Relaxed crystal structures

LiGaGeO4 (P4122), relaxed in r2SCAN:
{"group": "P4_122", "cell": {"a": 5.743, "c": 8.09}, "sites": [["Li", "4a", 0, 0.2206, 0], ["Ga", "4b", 0.5, 0.2282, 0], ["Ge", "4c", 0.257, 0.257, 0.375], ["O", "8d", -0.0036, 0.2593, 0.7453], ["O", "8d", 0.2611, 0.4899, 0.9933]]}

Mg3Ga2SiO8 (P4332), relaxed in r2SCAN:
{"group": "P4_332", "cell": {"a": 8.158}, "sites": [["Si", "4b", 0.625, 0.625, 0.625], ["Mg", "12d", 0.125, 0.38, 0.87], ["Ga", "8c", 0.0061, 0.0061, 0.0061], ["O", "8c", 0.3729, 0.3729, 0.3729], ["O", "24e", 0.123, 0.0965, 0.3765]]}

MgGaAlO4 (Imma), relaxed in r2SCAN:
{"group": "Imma", "cell": {"a": 5.712, "b": 11.685, "c": 8.172}, "sites": [["Al", "4a", 0, 0, 0], ["Al", "4e", 0, 0.25, 0.9819], ["Mg", "8g", 0.25, 0.1289, 0.25], ["Ga", "8h", 0, 0.1171, 0.6328], ["O", "4e", 0, 0.25, 0.2128], ["O", "4e", 0, 0.25, 0.7554], ["O", "8h", 0, 0.0078, 0.2311], ["O", "16j", 0.2276, 0.1235, 0.9947]]}

MgGaAlO4 (P4122), relaxed in r2SCAN:
{"group": "P4_122", "cell": {"a": 5.811, "c": 8.203}, "sites": [["Ga", "4a", 0, 0.2557, 0], ["Al", "4b", 0.5, 0.2559, 0], ["Mg", "4c", 0.2501, 0.2501, 0.375], ["O", "8d", 0.0301, 0.258, 0.7579], ["O", "8d", 0.2581, 0.4798, 0.9835]]}
